Relaxed point defects in ZnHfN2 (Pna21)

Each is one defect in a periodic cell, named by the atoms that it adds and removes. Nearby atoms may have rearranged, and its site needn't be the most stable one. Unless it was free, the lattice is the bulk crystal's, which may come from another functional.

Hf in place of one N atom (Hf17N31Zn16, charge +6, atomic moments summing to 0.6 μB), loosely relaxed in r2SCAN+rVV10:
64
Lattice="-5.9598 -6.7671 5.2569 5.9598 -6.7671 5.2569 -5.9598 6.7671 5.2569" pbc="T T T"
N 0.468 -2.454 1.945
Hf -0.515 -0.829 2.612
N -3.186 -2.581 4.345
N -0.493 -4.439 4.579
N -0.468 -0.839 4.682
N -3.398 0.836 4.724
Hf 3.48 -4.343 4.904
Hf -5.339 -5.902 5.191
Zn 0.467 -2.59 5.236
Zn -2.453 -0.899 5.248
Zn -5.46 4.207 5.178
Hf -2.382 -4.192 5.298
Hf -5.383 0.754 5.266
Hf 0.63 -5.946 5.424
Hf -2.447 2.486 5.412
Hf -6.771 -2.334 6.364
N 3.527 -7.539 7.221
N -5.441 -5.916 7.236
N -2.527 -7.568 7.344
N 0.502 -2.573 7.265
N -2.602 -0.966 7.313
N -5.567 0.754 7.306
N 0.546 -9.31 7.379
N -2.548 -4.081 7.403
Hf 2.627 -9.32 7.503
N 0.516 -5.978 7.478
N -2.536 2.525 7.517
Hf -3.569 -9.24 7.836
Hf -0.599 -0.938 7.837
Zn -6.3 2.709 7.8
Hf -0.571 -7.646 7.884
Zn -3.488 -5.869 7.857
Zn -0.468 -4.227 7.92
Zn -3.608 0.713 7.881
Zn 2.452 -6.106 8.01
Hf -3.655 -2.5 8.017
Zn -6.659 -4.615 8.069
Hf -7.24 0.301 8.386
Zn 0.867 -9.456 9.531
N -9.258 0.851 9.774
N -3.523 -9.369 9.88
N -3.505 -5.939 9.889
N -0.377 -4.33 9.935
N -0.416 -0.794 9.876
N -3.476 0.716 9.905
N -0.415 -7.839 9.989
N -6.464 -4.21 9.97
N -9.391 -2.635 9.978
N -6.482 -0.743 10.016
N -0.401 -10.862 10.064
N -3.444 -2.596 10.081
Zn -2.794 -7.614 10.429
Hf -2.354 -4.351 10.373
Hf -5.447 -5.917 10.511
Zn -5.54 -2.479 10.481
Zn -2.374 -0.836 10.452
Zn -8.473 -0.946 10.619
N -2.218 -10.673 12.256
N -2.24 -7.861 12.461
N -2.35 -4.431 12.46
N -5.618 -5.944 12.568
Zn -3.836 -5.561 13.097
Zn -6.512 -4.219 13.069
Hf -3.517 -9.346 13.176

Hf in place of one N atom (Hf17N31Zn16, charge -2, atomic moments summing to 0.6 μB), loosely relaxed in r2SCAN+rVV10:
64
Lattice="-5.9598 -6.7671 5.2569 5.9598 -6.7671 5.2569 -5.9598 6.7671 5.2569" pbc="T T T"
N 0.328 -2.5 2.036
Hf -0.579 -0.782 2.633
N -3.128 -2.499 4.4
Hf 3.275 -4.459 4.603
N -3.474 -5.872 4.658
N -0.443 -4.22 4.71
N -0.417 -0.809 4.681
N -3.461 0.784 4.656
Zn -2.373 -0.832 5.249
Hf -5.454 0.58 5.199
Hf -2.421 -4.213 5.286
Zn 0.533 -2.536 5.275
Zn -5.5 4.201 5.258
Hf 0.512 -5.895 5.372
Hf -5.413 -5.718 5.353
Hf -2.538 2.419 5.425
Zn -4.674 -2.544 5.609
N 3.213 -4.126 6.754
N -5.61 0.794 7.237
N -2.625 -7.551 7.261
N 3.455 -7.508 7.258
N 0.523 -2.506 7.338
N -2.388 -0.915 7.305
N 0.502 -5.991 7.419
N -5.521 -5.845 7.406
N -2.367 -4.156 7.368
N -2.657 2.477 7.52
Hf 2.506 -9.283 7.658
Hf -3.651 -9.217 7.733
Hf -0.618 -7.682 7.72
Zn -3.672 0.569 7.742
Zn -3.505 -5.789 7.81
Zn 2.557 -5.788 7.826
Zn -0.421 -4.231 7.94
Hf -0.459 -0.837 7.943
Zn -6.458 2.503 7.921
Zn -6.13 -3.854 8.064
Hf -3.465 -2.493 8.059
Hf -6.339 -0.929 8.094
N -0.809 -7.671 9.745
N -0.654 -11.05 9.835
N -3.485 -9.24 9.762
N -3.552 -5.748 9.849
N -3.657 0.524 9.771
N -0.31 -4.365 9.973
N -0.368 -0.735 9.995
N -6.59 -4.255 10.077
N -9.431 -2.651 10.056
N -3.212 -2.583 10.102
N -6.562 -0.753 10.184
Zn -2.79 -7.425 10.29
Zn -5.417 -2.522 10.357
Hf -5.463 -5.856 10.514
Hf -2.283 -4.313 10.508
Zn -8.563 -0.832 10.484
Zn -2.361 -0.793 10.513
Hf -1.243 -9.319 11.171
N -2.396 -7.789 12.506
N -2.453 -4.292 12.53
N -5.459 -2.562 12.472
N -5.411 -5.95 12.559
Zn -3.379 -6.01 13.132
Zn -6.352 -4.225 13.103
Hf -3.496 -9.4 13.187

Hf in place of one Zn atom (Hf17N32Zn15, charge +2), loosely relaxed in r2SCAN+rVV10:
64
Lattice="-5.9598 -6.7671 5.2569 5.9598 -6.7671 5.2569 -5.9598 6.7671 5.2569" pbc="T T T"
N 0.46 -2.522 2.029
Hf -0.54 -0.847 2.61
N 2.521 -5.933 4.638
N -0.454 -4.229 4.638
N -3.472 -2.558 4.589
N -3.427 -5.904 4.667
N -0.487 -0.807 4.673
N -3.449 0.856 4.659
Hf -5.459 -2.524 5.107
Hf -5.389 -5.966 5.214
Hf 0.567 -5.888 5.223
Hf 3.499 -4.272 5.232
Hf -2.397 -4.241 5.211
Zn 0.497 -2.532 5.236
Hf -5.403 0.897 5.219
Hf -2.421 2.53 5.213
Zn -5.456 4.226 5.241
Zn -2.457 -0.807 5.258
N -5.485 -2.501 7.169
N -2.553 -7.615 7.275
N 3.467 -7.589 7.279
N -5.472 -5.933 7.263
N 0.494 -5.896 7.271
N -2.507 -4.168 7.271
N 3.468 -4.201 7.282
N 0.473 -2.513 7.273
N -2.541 -0.897 7.296
N -5.495 0.809 7.274
N -2.504 2.544 7.271
N 0.444 -9.283 7.419
Hf 2.465 -9.28 7.741
Hf -3.539 -9.302 7.849
Hf -0.585 -7.56 7.765
Hf -0.556 -0.86 7.834
Zn -3.482 -5.909 7.859
Zn 2.485 -5.916 7.872
Zn -6.474 -4.256 7.87
Zn -0.492 -4.19 7.855
Hf -3.532 -2.534 7.935
Hf -6.519 -0.837 7.908
Zn -3.486 0.828 7.852
Zn -6.446 2.547 7.856
N -0.466 -11.025 9.912
N -3.453 -9.347 9.916
N -0.489 -7.574 9.856
N -3.434 -5.923 9.901
N -6.401 -4.214 9.908
N -0.453 -4.225 9.898
N -9.421 -2.564 9.907
N -0.476 -0.844 9.888
N -3.471 -2.574 10.004
N -6.433 -0.826 9.97
Zn -2.542 -7.613 10.511
Hf -5.393 -5.899 10.487
Hf -2.405 -4.27 10.491
Zn -8.462 -0.856 10.488
Zn -2.452 -0.836 10.491
Zn -5.476 -2.545 10.558
N -2.489 -7.613 12.548
N -5.467 -5.936 12.547
N -2.48 -4.225 12.539
Hf -3.533 -9.284 13.11
Zn -3.472 -5.92 13.129
Zn -6.491 -4.265 13.056

Hf in place of one Zn atom (Hf17N32Zn15, charge +1, atomic moments summing to 0.6 μB), loosely relaxed in r2SCAN+rVV10:
64
Lattice="-5.9598 -6.7671 5.2569 5.9598 -6.7671 5.2569 -5.9598 6.7671 5.2569" pbc="T T T"
N 0.455 -2.52 2.031
Hf -0.541 -0.84 2.598
N -3.415 -2.479 4.529
N -3.389 -5.975 4.645
N 2.477 -5.938 4.631
N -0.516 -4.228 4.669
N -0.478 -0.8 4.659
N -3.45 0.858 4.653
Hf -5.393 -2.641 5.147
Hf -5.336 -5.877 5.246
Hf 0.528 -5.883 5.231
Hf 3.457 -4.278 5.232
Hf -2.507 -4.234 5.238
Zn 0.465 -2.541 5.241
Hf -5.403 0.879 5.226
Hf -2.42 2.524 5.206
Zn -5.466 4.253 5.244
Zn -2.441 -0.794 5.25
N 3.473 -7.569 7.238
N -5.512 -2.483 7.21
N -2.532 -7.627 7.292
N -5.457 -5.932 7.3
N 0.488 -5.911 7.284
N -2.465 -4.174 7.315
N 3.461 -4.197 7.289
N 0.469 -2.499 7.285
N -2.534 -0.892 7.295
N -5.502 0.831 7.28
N -2.516 2.54 7.259
N 0.455 -9.29 7.392
Hf 2.48 -9.263 7.718
Hf -3.544 -9.306 7.845
Hf -0.568 -7.581 7.81
Zn -3.462 -5.907 7.863
Zn 2.481 -5.92 7.865
Zn -6.471 -4.244 7.864
Zn -0.477 -4.19 7.868
Hf -3.532 -2.544 7.91
Hf -6.529 -0.821 7.9
Hf -0.551 -0.84 7.857
Zn -3.497 0.826 7.851
Zn -6.467 2.56 7.886
N -0.553 -11.029 9.874
N -3.481 -9.347 9.905
N -0.451 -7.622 9.891
N -3.415 -5.936 9.906
N -6.401 -4.221 9.905
N -0.434 -4.225 9.914
N -9.429 -2.575 9.915
N -0.457 -0.788 9.907
N -3.467 -2.577 9.978
N -6.428 -0.837 9.959
Zn -2.519 -7.638 10.5
Hf -5.381 -5.902 10.473
Hf -2.396 -4.27 10.472
Zn -5.467 -2.549 10.54
Zn -8.436 -0.886 10.501
Zn -2.45 -0.823 10.457
N -2.499 -7.623 12.535
N -5.464 -5.929 12.53
N -2.483 -4.224 12.516
Zn -6.499 -4.26 13.043
Hf -3.537 -9.283 13.12
Zn -3.468 -5.924 13.122

Zn in place of one Hf atom (Hf39N80Zn41, charge -2), relaxed in r2SCAN+rVV10:
160
Lattice="0 13.5342 0 5.9598 6.7671 -10.5137 -11.9197 6.7671 -5.2569" pbc="T T T"
N -2.516 19.446 -13.752
N -2.485 22.852 -13.76
N -2.501 12.669 -13.732
N -2.504 16.1 -13.73
N -5.507 17.798 -13.736
N -5.474 21.12 -13.749
N -5.468 24.516 -13.746
N -5.47 14.378 -13.586
Hf -6.506 12.695 -13.274
Hf -3.522 10.999 -13.181
Hf -0.547 12.667 -13.179
Zn -3.51 14.373 -13.189
Zn -6.441 16.067 -13.174
Zn -0.51 16.076 -13.178
Hf -3.545 17.775 -13.183
Hf -0.555 19.44 -13.176
Hf -6.524 19.454 -13.172
Zn -3.476 21.145 -13.168
Zn -6.45 22.848 -13.169
Zn -0.493 22.828 -13.168
N -6.464 12.68 -11.185
N -0.454 9.287 -11.122
N 2.524 10.945 -11.117
N -3.457 10.951 -11.121
N -0.467 12.705 -11.122
N -3.415 14.382 -11.105
N 2.533 14.384 -11.123
N -6.435 16.091 -11.095
N -0.455 16.061 -11.127
N -3.469 17.742 -11.126
N 2.49 17.724 -11.133
N -6.449 19.495 -11.116
N -0.482 19.481 -11.124
N 2.51 21.14 -11.125
N -3.44 21.156 -11.118
N -6.427 22.82 -11.118
Hf -5.417 14.375 -10.665
Zn -5.473 11.002 -10.562
Zn -8.435 12.676 -10.564
Zn -2.484 12.679 -10.552
Hf 0.566 14.39 -10.565
Hf -8.394 16.073 -10.553
Hf -2.425 16.06 -10.565
Hf 3.549 16.062 -10.559
Hf -2.416 9.286 -10.543
Hf 3.576 9.256 -10.523
Zn 0.527 10.98 -10.547
Zn 3.491 12.673 -10.541
Zn -5.47 17.772 -10.536
Zn 0.503 17.759 -10.543
Zn -8.453 19.467 -10.518
Zn -2.486 19.453 -10.54
Zn 3.507 19.457 -10.543
Hf -5.406 21.161 -10.539
Hf 0.565 21.152 -10.541
Hf -8.394 22.827 -10.546
N -5.492 14.34 -8.584
N 3.398 5.923 -8.486
N 0.465 7.586 -8.487
N -8.479 9.331 -8.501
N -2.506 9.327 -8.49
N 3.458 9.338 -8.458
N -5.511 10.997 -8.502
N 0.456 10.995 -8.503
N -8.493 12.67 -8.504
N -2.534 12.665 -8.503
N 3.432 12.681 -8.496
N 0.48 14.355 -8.517
N -8.473 16.107 -8.497
N -2.509 16.096 -8.509
N 3.466 16.103 -8.508
N -5.512 17.781 -8.486
N 0.447 17.775 -8.499
N -2.531 19.447 -8.491
N -8.494 19.456 -8.48
N -5.491 21.121 -8.486
Hf -6.522 12.681 -7.957
Hf -0.563 12.673 -7.959
Zn -3.492 7.61 -7.9
Zn 2.477 7.619 -7.901
Zn -6.492 9.306 -7.9
Zn -0.501 9.307 -7.9
Hf -9.512 11.002 -7.909
Hf -3.551 11.002 -7.922
Hf 2.418 11.01 -7.917
Zn -9.439 14.376 -7.918
Zn -3.506 14.37 -7.945
Zn 2.483 14.386 -7.917
Zn -6.456 16.053 -7.946
Zn -0.507 16.07 -7.922
Hf -9.507 17.785 -7.906
Hf -3.546 17.769 -7.93
Hf 2.419 17.776 -7.929
Hf -6.535 19.448 -7.904
Hf -0.566 19.443 -7.917
Zn -9.507 21.153 -7.825
N 2.484 4.194 -5.877
N -0.486 5.948 -5.867
N -3.445 7.624 -5.856
N 2.514 7.623 -5.852
N -6.453 9.282 -5.858
N -0.457 9.304 -5.853
N -9.436 10.976 -5.862
N -3.466 10.967 -5.868
N 2.484 10.984 -5.863
N -6.436 12.715 -5.9
N -0.488 12.706 -5.92
N -9.387 14.387 -5.871
N -3.436 14.378 -5.888
N 2.519 14.391 -5.878
N -6.401 16.048 -5.886
N -0.461 16.06 -5.883
N -9.402 17.724 -5.861
N -3.458 17.73 -5.88
N -6.44 19.477 -5.855
N -9.441 7.619 -5.83
Zn 0.493 4.217 -5.269
Zn -2.488 5.915 -5.279
Hf -5.418 7.625 -5.289
Hf 0.554 7.623 -5.289
Hf -8.444 9.261 -5.283
Hf -2.424 9.296 -5.291
Zn -11.45 10.934 -5.283
Zn -5.484 10.981 -5.294
Zn 0.486 11.023 -5.25
Zn -8.441 12.674 -5.292
Zn -2.459 12.686 -5.268
Hf -11.351 14.388 -5.289
Hf -5.394 14.377 -5.301
Hf 0.548 14.378 -5.315
Hf -8.367 16.055 -5.301
Hf -2.421 16.051 -5.303
Zn -11.42 17.81 -5.286
Zn -5.462 17.758 -5.283
Zn -8.507 19.502 -5.273
Zn -11.372 7.64 -5.188
N 0.474 14.366 -3.293
N -2.501 16.086 -3.261
N -5.488 4.224 -3.233
N 0.447 4.241 -3.236
N -2.526 5.9 -3.234
N -5.478 7.586 -3.234
N 0.472 7.59 -3.24
N -2.498 9.332 -3.24
N -5.493 11.01 -3.243
N 0.443 11.049 -3.208
N -2.49 12.682 -3.223
N -5.478 14.341 -3.25
Hf -3.523 4.216 -2.651
Hf -0.56 5.91 -2.657
Zn -3.475 7.608 -2.655
Hf -3.524 11.017 -2.667
Zn -0.473 2.506 -2.572
Zn -0.489 9.329 -2.646
Zn -3.468 14.372 -2.648
Hf -0.537 12.736 -2.542
N -0.472 2.516 -0.579
N -0.474 5.955 -0.61
N -0.446 9.287 -0.605
N -0.497 12.711 -0.523
